Relaxed structures: ZrS2Br2

Sheets with different numbers of (001) layers were taken from layered ZrS2Br2, stacked as in the bulk. Indices refer to the conventional cell of the ordered crystal (C2/m). Each sheet stands free in vacuum, and its atoms and in-plane lattice relaxed.

ZrS2Br2 (C2/m), relaxed in rVV10 (our DFT code):
{"group": "C2/m", "cell": {"a": 6.765, "b": 12.22, "c": 6.919, "beta": 111.4}, "sites": [["Br", "8j", 0.2336, 0.2055, 0.7511], ["S", "4i", 0.139, 0, 0.3138], ["S", "4i", 0.1842, 0.5, 0.8788], ["Zr", "4g", 0, 0.1402, 0]]}

A sheet of ZrS2Br2 (C2/m), 1 layer, relaxed in HSE06+D3 (VASP):
10
Lattice="6.7737 0 0 -3.3868 6.0225 0 0 0 17.043" pbc="T T F"
S 0.171 0 6.549
Br 4.631 2.514 6.916
Br 1.244 3.509 6.916
S 1.793 0 7.782
Zr 0 1.698 8.522
Zr 3.387 4.325 8.522
S 4.981 0 9.261
Br 2.143 2.514 10.127
Br -1.244 3.509 10.127
S 6.603 0 10.494

A sheet of ZrS2Br2 (C2/m), 1 layer, relaxed in rVV10 (our DFT code):
10
Lattice="6.7869 0 0 -3.3935 6.0938 0 0 0 17.043" pbc="T T F"
S 0.169 0 6.51
Br 4.596 2.518 6.893
Br 1.202 3.575 6.893
S 1.833 0 7.77
Zr 0 1.716 8.522
Zr 3.393 4.378 8.522
S 4.954 0 9.273
Br 2.191 2.518 10.15
Br -1.202 3.575 10.15
S 6.618 0 10.533

A sheet of ZrS2Br2 (C2/m), 1 layer, relaxed in r2SCAN+D3(BJ) (our DFT code):
10
Lattice="6.7602 0 0 -3.3801 6.0364 0 0 0 17.043" pbc="T T F"
S 0.169 0 6.536
Br 4.597 2.508 6.912
Br 1.217 3.529 6.912
S 1.809 0 7.777
Zr 0 1.704 8.522
Zr 3.38 4.333 8.522
S 4.951 0 9.266
Br 2.163 2.508 10.131
Br -1.217 3.529 10.131
S 6.591 0 10.507

A sheet of ZrS2Br2 (C2/m), 2 layers, relaxed in HSE06+D3 (VASP):
20
Lattice="6.7637 0 0 -3.3818 6.0236 0 0 0 23.4849" pbc="T T F"
S 0.167 0 6.404
Br 4.62 2.512 6.771
Br 1.238 3.512 6.771
S 1.792 0 7.633
Zr 0 1.697 8.376
Zr 3.382 4.327 8.376
S 4.971 0 9.127
Br 2.15 2.509 9.97
Br -1.232 3.514 9.97
S 6.597 0 10.352
S 2.688 0 13.133
Br 0.371 2.509 13.515
Br 3.753 3.514 13.515
S 4.314 0 14.358
Zr 2.521 1.697 15.109
Zr -0.86 4.327 15.109
S 0.729 0 15.851
Br 4.665 2.512 16.714
Br 1.283 3.512 16.714
S 2.354 0 17.081

A sheet of ZrS2Br2 (C2/m), 2 layers, relaxed in rVV10 (our DFT code):
20
Lattice="6.7758 0 0 -3.3879 6.1011 0 0 0 23.4849" pbc="T T F"
S 0.172 0 6.5
Br 4.595 2.517 6.884
Br 1.207 3.584 6.884
S 1.843 0 7.753
Zr 0.012 1.715 8.51
Zr 3.4 4.386 8.51
S 4.955 0 9.283
Br 2.217 2.513 10.118
Br -1.171 3.589 10.118
S 6.63 0 10.533
S 2.672 0 12.952
Br 0.309 2.513 13.367
Br 3.696 3.589 13.367
S 4.347 0 14.201
Zr 2.514 1.715 14.975
Zr -0.874 4.386 14.975
S 0.683 0 15.732
Br 4.707 2.517 16.601
Br 1.319 3.584 16.601
S 2.354 0 16.985

A sheet of ZrS2Br2 (C2/m), 2 layers, relaxed in r2SCAN+D3(BJ) (our DFT code):
20
Lattice="6.7452 0 0 -3.3726 6.0408 0 0 0 23.4849" pbc="T T F"
S 0.172 0 6.506
Br 4.59 2.505 6.883
Br 1.217 3.536 6.883
S 1.816 0 7.742
Zr 0.009 1.702 8.491
Zr 3.381 4.338 8.491
S 4.946 0 9.253
Br 2.18 2.504 10.082
Br -1.192 3.537 10.082
S 6.594 0 10.484
S 2.665 0 13.001
Br 0.334 2.504 13.403
Br 3.707 3.537 13.403
S 4.313 0 14.232
Zr 2.506 1.702 14.994
Zr -0.867 4.338 14.994
S 0.698 0 15.743
Br 4.67 2.505 16.601
Br 1.297 3.536 16.601
S 2.343 0 16.978

A sheet of ZrS2Br2 (C2/m), 3 layers, relaxed in HSE06+D3 (VASP):
30
Lattice="6.7604 0 0 -3.3802 6.0239 0 0 0 29.9268" pbc="T T F"
S 0.167 0 6.268
Br 4.618 2.512 6.634
Br 1.238 3.512 6.634
S 1.792 0 7.497
Zr 0 1.697 8.239
Zr 3.38 4.327 8.239
S 4.967 0 8.99
Br 2.149 2.51 9.833
Br -1.231 3.514 9.833
S 6.594 0 10.215
S 2.682 0 12.989
Br 0.368 2.507 13.371
Br 3.749 3.517 13.371
S 4.312 0 14.21
Zr 2.52 1.696 14.963
Zr -0.86 4.328 14.963
S 0.728 0 15.717
Br 4.672 2.507 16.556
Br 1.292 3.517 16.556
S 2.358 0 16.938
S 5.207 0 19.711
Br 2.891 2.51 20.094
Br -0.489 3.514 20.094
S 0.073 0 20.937
Zr 5.04 1.697 21.687
Zr 1.66 4.327 21.687
S 3.248 0 22.43
Br 0.423 2.512 23.293
Br 3.803 3.512 23.293
S 4.873 0 23.659

A sheet of ZrS2Br2 (C2/m), 3 layers, relaxed in rVV10 (our DFT code):
30
Lattice="6.7741 0 0 -3.387 6.1056 0 0 0 29.9268" pbc="T T F"
S 0.172 0 6.513
Br 4.594 2.519 6.897
Br 1.206 3.586 6.897
S 1.843 0 7.765
Zr 0.012 1.715 8.522
Zr 3.399 4.39 8.522
S 4.954 0 9.297
Br 2.219 2.514 10.128
Br -1.168 3.591 10.128
S 6.629 0 10.545
S 2.673 0 12.942
Br 0.314 2.509 13.36
Br 3.701 3.597 13.36
S 4.355 0 14.182
Zr 2.525 1.713 14.963
Zr -0.862 4.392 14.963
S 0.695 0 15.745
Br 4.736 2.509 16.566
Br 1.349 3.597 16.566
S 2.378 0 16.985
S 5.195 0 19.381
Br 2.832 2.514 19.799
Br -0.555 3.591 19.799
S 0.096 0 20.63
Zr 5.038 1.715 21.405
Zr 1.651 4.39 21.405
S 3.207 0 22.162
Br 0.457 2.519 23.03
Br 3.844 3.586 23.03
S 4.878 0 23.414

A sheet of ZrS2Br2 (C2/m), 3 layers, relaxed in r2SCAN+D3(BJ) (our DFT code):
30
Lattice="6.7388 0 0 -3.3694 6.0431 0 0 0 29.9268" pbc="T T F"
S 0.176 0 6.499
Br 4.588 2.506 6.877
Br 1.219 3.537 6.877
S 1.819 0 7.736
Zr 0.012 1.702 8.483
Zr 3.381 4.341 8.483
S 4.943 0 9.246
Br 2.182 2.504 10.073
Br -1.187 3.539 10.073
S 6.59 0 10.478
S 2.664 0 12.971
Br 0.337 2.499 13.376
Br 3.706 3.544 13.376
S 4.317 0 14.195
Zr 2.512 1.701 14.963
Zr -0.857 4.342 14.963
S 0.707 0 15.732
Br 4.688 2.499 16.55
Br 1.318 3.544 16.55
S 2.36 0 16.956
S 5.173 0 19.449
Br 2.842 2.504 19.854
Br -0.527 3.539 19.854
S 0.081 0 20.681
Zr 5.013 1.702 21.443
Zr 1.643 4.341 21.443
S 3.205 0 22.191
Br 0.436 2.506 23.05
Br 3.806 3.537 23.05
S 4.849 0 23.428
